Relaxed crystal structures

Sr3Bi2V3O14 (P-1), relaxed in r2SCAN:
{"group": "P-1", "cell": {"a": 7.039, "b": 7.122, "c": 13.819, "alpha": 96.7, "beta": 97.23, "gamma": 108.57}, "sites": [["Sr", "2i", 0.2483, 0.2082, 0.4566], ["Sr", "2i", 0.26, 0.6586, 0.6821], ["Sr", "2i", 0.2547, 0.0888, 0.9412], ["Bi", "2i", 0.2467, 0.9055, 0.2005], ["Bi", "2i", 0.2449, 0.379, 0.1828], ["V", "2i", 0.1987, 0.6616, 0.4177], ["V", "2i", 0.2624, 0.6136, 0.9422], ["V", "2i", 0.2611, 0.1516, 0.7058], ["O", "2i", 0.0258, 0.3422, 0.5536], ["O", "2i", 0.0883, 0.1897, 0.7778], ["O", "2i", 0.1298, 0.0782, 0.1033], ["O", "2i", 0.1546, 0.4016, 0.9876], ["O", "2i", 0.1092, 0.6737, 0.8514], ["O", "2i", 0.1335, 0.4396, 0.3343], ["O", "2i", 0.147, -0.0106, 0.6003], ["O", "2i", 0.2942, 0.8724, 0.364], ["O", "2i", 0.349, 0.818, 0.0361], ["O", "2i", 0.3517, 0.2017, 0.2781], ["O", "2i", 0.3685, 0.6561, 0.5156], ["O", "2i", 0.3993, 0.0357, 0.7771], ["O", "2i", 0.416, 0.3726, 0.6842], ["O", "2i", 0.4727, 0.6069, 0.8944]]}

Ba3Bi2V3O14 (P-1), relaxed in r2SCAN:
{"group": "P-1", "cell": {"a": 7.189, "b": 7.358, "c": 14.5, "alpha": 90.57, "beta": 98.8, "gamma": 106.81}, "sites": [["Ba", "2i", 0.2555, 0.2244, 0.4635], ["Ba", "2i", 0.2444, 0.6174, 0.6827], ["Ba", "2i", 0.2437, 0.0655, 0.9337], ["Bi", "2i", 0.2674, 0.9555, 0.2287], ["Bi", "2i", 0.2465, 0.392, 0.1616], ["V", "2i", 0.21, 0.6761, 0.4164], ["V", "2i", 0.2654, 0.5953, 0.9341], ["V", "2i", 0.2482, 0.1092, 0.6986], ["O", "2i", 0.006, 0.3248, 0.5555], ["O", "2i", 0.0697, 0.1407, 0.7618], ["O", "2i", 0.1692, 0.0984, 0.1068], ["O", "2i", 0.1692, 0.3939, 0.9899], ["O", "2i", 0.0958, 0.6688, 0.8563], ["O", "2i", 0.1541, 0.4993, 0.332], ["O", "2i", 0.1461, -0.0482, 0.6074], ["O", "2i", 0.3224, 0.9052, 0.3758], ["O", "2i", 0.3714, 0.7775, 0.0146], ["O", "2i", 0.3404, 0.2325, 0.2797], ["O", "2i", 0.3557, 0.627, 0.5107], ["O", "2i", 0.4081, 0.0122, 0.7758], ["O", "2i", 0.3779, 0.3127, 0.6614], ["O", "2i", 0.4325, 0.558, 0.8681]]}

Sr3Bi2Nb3O14 (P-1), relaxed in r2SCAN:
{"group": "P-1", "cell": {"a": 6.707, "b": 7.748, "c": 14.229, "alpha": 98.17, "beta": 91.38, "gamma": 109.16}, "sites": [["Sr", "2i", 0.2096, 0.1777, 0.4426], ["Sr", "2i", 0.2663, 0.6263, 0.6751], ["Sr", "2i", 0.266, 0.1257, 0.9511], ["Bi", "2i", 0.2469, 0.9252, 0.1915], ["Bi", "2i", 0.2391, 0.363, 0.1894], ["Nb", "2i", 0.2355, 0.6536, 0.4098], ["Nb", "2i", 0.2146, 0.61, 0.9499], ["Nb", "2i", 0.3139, 0.157, 0.7004], ["O", "2i", 0.0206, 0.3285, 0.5604], ["O", "2i", 0.097, 0.1982, 0.7721], ["O", "2i", 0.111, 0.0838, 0.1097], ["O", "2i", 0.1002, 0.3819, 0.9948], ["O", "2i", 0.1061, 0.6363, 0.8338], ["O", "2i", 0.1198, 0.4067, 0.3452], ["O", "2i", 0.1825, 0.0049, 0.5915], ["O", "2i", 0.346, 0.856, 0.3406], ["O", "2i", 0.3283, 0.8359, 0.0372], ["O", "2i", 0.348, 0.1906, 0.2735], ["O", "2i", 0.4, 0.6803, 0.5189], ["O", "2i", 0.4034, 0.038, 0.7952], ["O", "2i", 0.4641, 0.3954, 0.678], ["O", "2i", 0.4783, 0.6074, 0.9159]]}

Ca3Bi2V3O14 (P-1), relaxed in r2SCAN:
{"group": "P-1", "cell": {"a": 6.833, "b": 7.031, "c": 13.571, "alpha": 98.32, "beta": 96.23, "gamma": 109.63}, "sites": [["Ca", "2i", 0.2344, 0.185, 0.4465], ["Ca", "2i", 0.2769, 0.6609, 0.6781], ["Ca", "2i", 0.2542, 0.094, 0.945], ["Bi", "2i", 0.2319, 0.8914, 0.1908], ["Bi", "2i", 0.2382, 0.38, 0.1912], ["V", "2i", 0.1847, 0.6575, 0.4253], ["V", "2i", 0.2685, 0.6091, 0.9391], ["V", "2i", 0.2732, 0.1567, 0.7049], ["O", "2i", 0.0541, 0.3555, 0.5477], ["O", "2i", 0.1037, 0.1912, 0.7835], ["O", "2i", 0.116, 0.0746, 0.099], ["O", "2i", 0.1366, 0.3926, 0.9795], ["O", "2i", 0.1307, 0.6656, 0.8404], ["O", "2i", 0.1198, 0.4197, 0.3443], ["O", "2i", 0.1489, 0.0069, 0.5922], ["O", "2i", 0.2628, 0.8546, 0.3606], ["O", "2i", 0.3558, 0.8279, 0.0338], ["O", "2i", 0.3457, 0.1935, 0.278], ["O", "2i", 0.3841, 0.6968, 0.5228], ["O", "2i", 0.4016, 0.0278, 0.7715], ["O", "2i", 0.4384, 0.3929, 0.6933], ["O", "2i", 0.4967, 0.5988, 0.9042]]}

Sr3V3Sb2O14 (P-1), relaxed in r2SCAN:
{"group": "P-1", "cell": {"a": 6.9, "b": 7.079, "c": 14.084, "alpha": 90.31, "beta": 99.9, "gamma": 106.92}, "sites": [["Sr", "2i", 0.2511, 0.2242, 0.4586], ["Sr", "2i", 0.2563, 0.6242, 0.6781], ["Sr", "2i", 0.2373, 0.0557, 0.9353], ["Sb", "2i", 0.2571, 0.9554, 0.2269], ["Sb", "2i", 0.2476, 0.3854, 0.1583], ["V", "2i", 0.2021, 0.6756, 0.4202], ["V", "2i", 0.2686, 0.6006, 0.9293], ["V", "2i", 0.2557, 0.1099, 0.7004], ["O", "2i", 0.0213, 0.3218, 0.5518], ["O", "2i", 0.0677, 0.1312, 0.768], ["O", "2i", 0.1766, 0.0962, 0.1044], ["O", "2i", 0.1729, 0.3878, 0.9849], ["O", "2i", 0.0906, 0.6898, 0.8544], ["O", "2i", 0.1345, 0.4776, 0.342], ["O", "2i", 0.1489, -0.0496, 0.6046], ["O", "2i", 0.3086, 0.907, 0.3693], ["O", "2i", 0.3895, 0.7852, 0.013], ["O", "2i", 0.3266, 0.2295, 0.2772], ["O", "2i", 0.369, 0.6426, 0.5182], ["O", "2i", 0.4263, 0.0047, 0.7776], ["O", "2i", 0.3886, 0.323, 0.665], ["O", "2i", 0.4325, 0.5666, 0.8557]]}

Sr2Bi3Nb3O14 (P-1), relaxed in r2SCAN:
{"group": "P-1", "cell": {"a": 6.935, "b": 7.557, "c": 14.399, "alpha": 102.58, "beta": 92.38, "gamma": 110.23}, "sites": [["Sr", "2i", 0.2458, 0.2299, 0.4361], ["Sr", "2i", 0.2505, 0.6142, 0.6852], ["Bi", "2i", 0.2473, 0.1137, 0.9745], ["Bi", "2i", 0.2412, 0.9288, 0.2087], ["Bi", "2i", 0.2669, 0.4168, 0.2059], ["Nb", "2i", 0.2234, 0.719, 0.4367], ["Nb", "2i", 0.212, 0.6099, 0.9474], ["Nb", "2i", 0.2969, 0.1042, 0.6772], ["O", "2i", 0.0505, 0.3256, 0.557], ["O", "2i", 0.0218, 0.0428, 0.7024], ["O", "2i", 0.0901, 0.0973, 0.0992], ["O", "2i", 0.1122, 0.3883, 0.9974], ["O", "2i", 0.0781, 0.565, 0.8285], ["O", "2i", 0.1485, 0.4625, 0.3462], ["O", "2i", 0.2587, -0.0114, 0.5449], ["O", "2i", 0.3469, 0.8687, 0.3489], ["O", "2i", 0.3053, 0.8709, 0.0236], ["O", "2i", 0.3647, 0.2258, 0.2692], ["O", "2i", 0.377, 0.6607, 0.5259], ["O", "2i", 0.3898, -0.0023, 0.7681], ["O", "2i", 0.4107, 0.3729, 0.707], ["O", "2i", 0.479, 0.6278, 0.9195]]}
